Relaxed structures from a DFT study of the reaction CH3* + H* → CH4(g) (recombinative desorption) at the two atoms of one dimer (Si-CH3 and Si-H) on otherwise Cl-covered Si(001)-2×1

They can include metastable forms, forms that only their symmetry keeps from distorting, and reference structures, such as a clean host or a free molecule. Many lattices were held, and may come from another functional. Learned potentials proposed many of the starting structures, and made any amorphous part.

A slab (1 C, 14 Cl, 36 H and 112 Si atoms), relaxed in r2SCAN+rVV10 with the first 64 atoms held:
163
Lattice="15.3748 0 0 0 15.3748 0 0 0 25" pbc="T T F"
H 1.922 0.789 6
H 5.766 0.789 6
H 9.609 0.789 6
H 13.453 0.789 6
H 1.922 3.055 6
H 5.766 3.055 6
H 9.609 3.055 6
H 13.453 3.055 6
H 1.922 4.633 6
H 5.766 4.633 6
H 9.609 4.633 6
H 13.453 4.633 6
H 1.922 6.899 6
H 5.766 6.899 6
H 9.609 6.899 6
H 13.453 6.899 6
H 1.922 8.476 6
H 5.766 8.476 6
H 9.609 8.476 6
H 13.453 8.476 6
H 1.922 10.742 6
H 5.766 10.742 6
H 9.609 10.742 6
H 13.453 10.742 6
H 1.922 12.32 6
H 5.766 12.32 6
H 9.609 12.32 6
H 13.453 12.32 6
H 1.922 14.586 6
H 5.766 14.586 6
H 9.609 14.586 6
H 13.453 14.586 6
Si 1.922 1.922 6.968
Si 5.766 1.922 6.968
Si 9.609 1.922 6.968
Si 13.453 1.922 6.968
Si 1.922 5.766 6.968
Si 5.766 5.766 6.968
Si 9.609 5.766 6.968
Si 13.453 5.766 6.968
Si 1.922 9.609 6.968
Si 5.766 9.609 6.968
Si 9.609 9.609 6.968
Si 13.453 9.609 6.968
Si 1.922 13.453 6.968
Si 5.766 13.453 6.968
Si 9.609 13.453 6.968
Si 13.453 13.453 6.968
Si 0 1.922 8.327
Si 3.844 1.922 8.327
Si 7.687 1.922 8.327
Si 11.531 1.922 8.327
Si 0 5.766 8.327
Si 3.844 5.766 8.327
Si 7.687 5.766 8.327
Si 11.531 5.766 8.327
Si 0 9.609 8.327
Si 3.844 9.609 8.327
Si 7.687 9.609 8.327
Si 11.531 9.609 8.327
Si 0 13.453 8.327
Si 3.844 13.453 8.327
Si 7.687 13.453 8.327
Si 11.531 13.453 8.327
Si 3.874 0 9.681
Si 7.657 0 9.683
Si 11.56 0 9.682
Si 15.342 0 9.682
Si 3.875 3.844 9.683
Si 7.656 3.843 9.681
Si 11.559 3.843 9.682
Si 15.341 3.844 9.683
Si 3.876 7.687 9.682
Si 7.657 7.687 9.681
Si 11.561 7.687 9.681
Si 15.343 7.687 9.682
Si 3.876 11.53 9.683
Si 7.656 11.532 9.681
Si 11.56 11.531 9.682
Si 15.341 11.531 9.683
Si 1.921 0 10.958
Si 9.609 0.001 10.964
Si 1.921 3.843 10.957
Si 9.607 3.845 10.959
Si 1.922 7.687 10.956
Si 9.609 7.687 10.957
Si 1.921 11.531 10.958
Si 9.608 11.531 10.959
Si 5.765 0 11.114
Si 13.451 0 11.116
Si 5.767 3.847 11.117
Si 13.448 3.847 11.118
Si 5.766 7.688 11.116
Si 13.451 7.688 11.115
Si 5.768 11.528 11.117
Si 13.449 11.528 11.118
Si 1.921 1.922 12.278
Si 9.609 1.925 12.282
Si 1.921 5.766 12.277
Si 9.608 5.766 12.275
Si 1.921 9.609 12.277
Si 9.608 9.61 12.275
Si 1.921 13.452 12.278
Si 9.609 13.451 12.282
Si 5.764 1.922 12.509
Si 13.448 1.923 12.511
Si 5.777 5.769 12.516
Si 13.441 5.769 12.515
Si 5.778 9.606 12.516
Si 13.442 9.605 12.516
Si 5.764 13.452 12.509
Si 13.45 13.452 12.512
Si 0.09 1.921 13.757
Si 3.749 1.921 13.759
Si 7.777 1.923 13.76
Si 11.436 1.925 13.766
Si 0.089 5.765 13.754
Si 3.753 5.764 13.754
Si 7.795 5.797 13.767
Si 11.423 5.784 13.765
Si 0.09 9.609 13.756
Si 3.754 9.609 13.754
Si 7.796 9.58 13.768
Si 11.424 9.591 13.764
Si 0.091 13.451 13.758
Si 3.75 13.453 13.759
Si 7.777 13.452 13.76
Si 11.437 13.452 13.766
Si 0.708 -0.001 14.968
Si 3.126 -0.001 14.97
Si 8.394 0.001 14.971
Si 10.813 0.001 14.974
Si 0.708 3.844 14.967
Si 3.127 3.844 14.966
Si 8.394 3.854 14.955
Si 10.812 3.855 14.964
Si 0.709 7.686 14.965
Si 3.129 7.687 14.961
Si 10.794 7.688 15.004
Si 0.711 11.529 14.969
Si 3.13 11.529 14.967
Si 8.396 11.521 14.956
Si 10.814 11.521 14.962
Si 8.376 7.688 15.064
H 11.357 7.688 16.384
C 7.664 7.687 16.812
Cl 0 -0.001 16.901
Cl 3.826 0 16.905
Cl 7.68 0.001 16.902
Cl 11.515 0.001 16.909
Cl 0.002 3.842 16.901
Cl 3.83 3.845 16.903
Cl 7.696 3.862 16.901
Cl 11.497 3.895 16.909
Cl 3.846 7.687 16.897
Cl 15.368 7.683 16.898
Cl 0.011 11.528 16.905
Cl 3.837 11.528 16.901
Cl 7.701 11.512 16.902
Cl 11.506 11.483 16.905
H 7.053 6.798 16.978
H 7.045 8.571 16.975
H 8.468 7.693 17.552

A slab (1 C, 14 Cl, 36 H and 112 Si atoms), relaxed in r2SCAN+rVV10 with the first 64 atoms held:
163
Lattice="15.3748 0 0 0 15.3748 0 0 0 25" pbc="T T F"
H 1.922 0.789 6
H 5.766 0.789 6
H 9.609 0.789 6
H 13.453 0.789 6
H 1.922 3.055 6
H 5.766 3.055 6
H 9.609 3.055 6
H 13.453 3.055 6
H 1.922 4.633 6
H 5.766 4.633 6
H 9.609 4.633 6
H 13.453 4.633 6
H 1.922 6.899 6
H 5.766 6.899 6
H 9.609 6.899 6
H 13.453 6.899 6
H 1.922 8.476 6
H 5.766 8.476 6
H 9.609 8.476 6
H 13.453 8.476 6
H 1.922 10.742 6
H 5.766 10.742 6
H 9.609 10.742 6
H 13.453 10.742 6
H 1.922 12.32 6
H 5.766 12.32 6
H 9.609 12.32 6
H 13.453 12.32 6
H 1.922 14.586 6
H 5.766 14.586 6
H 9.609 14.586 6
H 13.453 14.586 6
Si 1.922 1.922 6.968
Si 5.766 1.922 6.968
Si 9.609 1.922 6.968
Si 13.453 1.922 6.968
Si 1.922 5.766 6.968
Si 5.766 5.766 6.968
Si 9.609 5.766 6.968
Si 13.453 5.766 6.968
Si 1.922 9.609 6.968
Si 5.766 9.609 6.968
Si 9.609 9.609 6.968
Si 13.453 9.609 6.968
Si 1.922 13.453 6.968
Si 5.766 13.453 6.968
Si 9.609 13.453 6.968
Si 13.453 13.453 6.968
Si 0 1.922 8.327
Si 3.844 1.922 8.327
Si 7.687 1.922 8.327
Si 11.531 1.922 8.327
Si 0 5.766 8.327
Si 3.844 5.766 8.327
Si 7.687 5.766 8.327
Si 11.531 5.766 8.327
Si 0 9.609 8.327
Si 3.844 9.609 8.327
Si 7.687 9.609 8.327
Si 11.531 9.609 8.327
Si 0 13.453 8.327
Si 3.844 13.453 8.327
Si 7.687 13.453 8.327
Si 11.531 13.453 8.327
Si 3.873 0 9.681
Si 7.657 0 9.683
Si 11.56 0 9.681
Si 15.343 0 9.683
Si 3.876 3.844 9.683
Si 7.656 3.843 9.682
Si 11.56 3.843 9.681
Si 15.341 3.844 9.683
Si 3.875 7.687 9.681
Si 7.655 7.687 9.682
Si 11.559 7.687 9.681
Si 15.342 7.687 9.682
Si 3.876 11.53 9.683
Si 7.656 11.532 9.682
Si 11.56 11.531 9.681
Si 15.342 11.531 9.683
Si 1.922 0 10.96
Si 9.61 -0.001 10.963
Si 1.922 3.843 10.957
Si 9.608 3.844 10.958
Si 1.922 7.687 10.956
Si 9.607 7.687 10.959
Si 1.922 11.531 10.957
Si 9.607 11.53 10.958
Si 5.763 0 11.115
Si 13.45 0 11.115
Si 5.766 3.848 11.118
Si 13.448 3.846 11.116
Si 5.764 7.688 11.116
Si 13.449 7.687 11.114
Si 5.766 11.527 11.119
Si 13.448 11.529 11.116
Si 1.921 1.922 12.279
Si 9.61 1.924 12.28
Si 1.922 5.766 12.277
Si 9.605 5.764 12.276
Si 1.922 9.609 12.277
Si 9.605 9.61 12.276
Si 1.921 13.452 12.279
Si 9.61 13.45 12.281
Si 5.762 1.922 12.509
Si 13.448 1.923 12.51
Si 5.774 5.77 12.518
Si 13.439 5.768 12.512
Si 5.774 9.605 12.518
Si 13.439 9.607 12.512
Si 5.762 13.452 12.51
Si 13.448 13.452 12.51
Si 0.086 5.764 13.749
Si 0.085 9.611 13.749
Si 0.089 1.922 13.755
Si 3.748 1.923 13.763
Si 7.777 1.922 13.756
Si 11.436 1.925 13.767
Si 3.75 5.765 13.76
Si 7.792 5.794 13.769
Si 11.423 5.782 13.763
Si 3.75 9.61 13.761
Si 7.792 9.58 13.769
Si 11.423 9.593 13.762
Si 0.089 13.453 13.755
Si 3.748 13.452 13.763
Si 7.777 13.452 13.757
Si 11.436 13.45 13.767
Si 0.706 0 14.967
Si 3.125 0 14.972
Si 8.394 0 14.968
Si 10.813 0 14.973
Si 0.703 3.845 14.965
Si 3.123 3.845 14.972
Si 8.39 3.851 14.954
Si 10.809 3.855 14.965
Si 0.694 7.687 14.96
Si 3.113 7.687 14.964
Si 10.803 7.687 15
Si 0.702 11.53 14.965
Si 3.121 11.53 14.973
Si 8.391 11.522 14.955
Si 10.81 11.52 14.965
Si 8.39 7.687 15.054
H 11.368 7.688 16.38
H 6.63 7.68 16.806
C 7.723 7.684 16.808
Cl 3.818 0 16.91
Cl 7.682 0 16.9
Cl 11.512 -0.001 16.909
Cl 3.811 3.849 16.913
Cl 15.366 3.848 16.896
Cl 7.679 3.85 16.894
Cl 11.489 3.897 16.912
Cl 3.797 7.688 16.914
Cl 15.337 7.688 16.887
Cl 3.81 11.528 16.915
Cl 7.681 11.517 16.896
Cl 11.491 11.477 16.912
Cl 15.359 11.526 16.894
Cl 15.371 15.373 16.899
H 8.071 6.795 17.341
H 8.065 8.574 17.342

A slab (1 C, 14 Cl, 36 H and 112 Si atoms), relaxed in r2SCAN+rVV10 with the first 64 atoms held:
163
Lattice="15.3748 0 0 0 15.3748 0 0 0 25" pbc="T T F"
H 1.922 0.789 6
H 5.766 0.789 6
H 9.609 0.789 6
H 13.453 0.789 6
H 1.922 3.055 6
H 5.766 3.055 6
H 9.609 3.055 6
H 13.453 3.055 6
H 1.922 4.633 6
H 5.766 4.633 6
H 9.609 4.633 6
H 13.453 4.633 6
H 1.922 6.899 6
H 5.766 6.899 6
H 9.609 6.899 6
H 13.453 6.899 6
H 1.922 8.476 6
H 5.766 8.476 6
H 9.609 8.476 6
H 13.453 8.476 6
H 1.922 10.742 6
H 5.766 10.742 6
H 9.609 10.742 6
H 13.453 10.742 6
H 1.922 12.32 6
H 5.766 12.32 6
H 9.609 12.32 6
H 13.453 12.32 6
H 1.922 14.586 6
H 5.766 14.586 6
H 9.609 14.586 6
H 13.453 14.586 6
Si 1.922 1.922 6.968
Si 5.766 1.922 6.968
Si 9.609 1.922 6.968
Si 13.453 1.922 6.968
Si 1.922 5.766 6.968
Si 5.766 5.766 6.968
Si 9.609 5.766 6.968
Si 13.453 5.766 6.968
Si 1.922 9.609 6.968
Si 5.766 9.609 6.968
Si 9.609 9.609 6.968
Si 13.453 9.609 6.968
Si 1.922 13.453 6.968
Si 5.766 13.453 6.968
Si 9.609 13.453 6.968
Si 13.453 13.453 6.968
Si 0 1.922 8.327
Si 3.844 1.922 8.327
Si 7.687 1.922 8.327
Si 11.531 1.922 8.327
Si 0 5.766 8.327
Si 3.844 5.766 8.327
Si 7.687 5.766 8.327
Si 11.531 5.766 8.327
Si 0 9.609 8.327
Si 3.844 9.609 8.327
Si 7.687 9.609 8.327
Si 11.531 9.609 8.327
Si 0 13.453 8.327
Si 3.844 13.453 8.327
Si 7.687 13.453 8.327
Si 11.531 13.453 8.327
Si 3.877 0 9.684
Si 7.659 0 9.684
Si 11.561 0 9.683
Si 15.345 0 9.681
Si 3.873 3.844 9.683
Si 7.651 3.841 9.676
Si 11.562 3.842 9.679
Si 15.338 3.846 9.685
Si 3.875 7.687 9.683
Si 7.665 7.687 9.685
Si 11.565 7.687 9.683
Si 15.342 7.687 9.682
Si 3.873 11.53 9.683
Si 7.651 11.534 9.676
Si 11.562 11.532 9.679
Si 15.338 11.529 9.685
Si 9.603 3.832 10.943
Si 9.603 11.541 10.943
Si 1.923 0 10.959
Si 9.611 0 10.966
Si 1.92 3.844 10.958
Si 1.922 7.688 10.959
Si 9.616 7.687 10.968
Si 1.919 11.531 10.958
Si 5.769 0 11.119
Si 13.455 0 11.112
Si 5.766 3.843 11.117
Si 13.445 3.851 11.124
Si 5.772 7.687 11.112
Si 13.455 7.687 11.12
Si 5.766 11.531 11.117
Si 13.445 11.523 11.124
Si 1.923 1.923 12.279
Si 9.614 1.924 12.281
Si 9.643 5.746 12.27
Si 1.92 5.766 12.279
Si 1.92 9.609 12.279
Si 9.642 9.627 12.271
Si 9.614 13.449 12.28
Si 1.923 13.452 12.279
Si 5.769 1.924 12.516
Si 13.453 1.921 12.508
Si 5.767 5.771 12.512
Si 13.431 5.774 12.528
Si 5.767 9.604 12.512
Si 13.431 9.601 12.528
Si 5.769 13.451 12.517
Si 13.454 13.453 12.508
Si 0.093 1.922 13.757
Si 3.751 1.922 13.76
Si 7.787 1.925 13.765
Si 11.444 1.926 13.761
Si 7.79 5.733 13.756
Si 0.086 5.767 13.755
Si 3.75 5.766 13.762
Si 11.42 5.834 13.798
Si 11.42 9.54 13.798
Si 0.086 9.608 13.755
Si 3.75 9.609 13.761
Si 7.79 9.64 13.757
Si 7.787 13.448 13.765
Si 11.444 13.448 13.761
Si 0.093 13.452 13.758
Si 3.751 13.453 13.76
Si 8.777 7.687 14.562
Si 0.71 0 14.969
Si 3.129 0 14.971
Si 8.404 -0.001 14.971
Si 10.823 -0.001 14.969
Si 0.709 3.846 14.969
Si 3.128 3.843 14.97
Si 8.444 3.835 14.979
Si 10.859 3.865 14.964
Si 0.705 7.687 14.967
Si 3.123 7.688 14.971
Si 0.709 11.529 14.969
Si 3.129 11.532 14.97
Si 8.444 11.538 14.98
Si 10.86 11.509 14.964
Si 10.991 7.687 15.237
H 7.006 7.644 16.618
Cl 0.005 -0.001 16.903
Cl 3.833 0.003 16.904
Cl 0.007 3.844 16.903
Cl 3.836 3.845 16.904
Cl 7.733 3.874 16.913
Cl 11.545 3.864 16.908
Cl 3.826 7.688 16.909
Cl 15.364 7.686 16.897
Cl 0.01 11.531 16.904
Cl 3.837 11.53 16.904
Cl 7.738 11.498 16.915
Cl 11.545 11.511 16.908
Cl 7.694 15.371 16.903
Cl 11.525 15.372 16.904
C 7.39 7.669 17.645
H 8.481 7.668 17.652
H 7.021 8.576 18.122
H 7.02 6.786 18.164
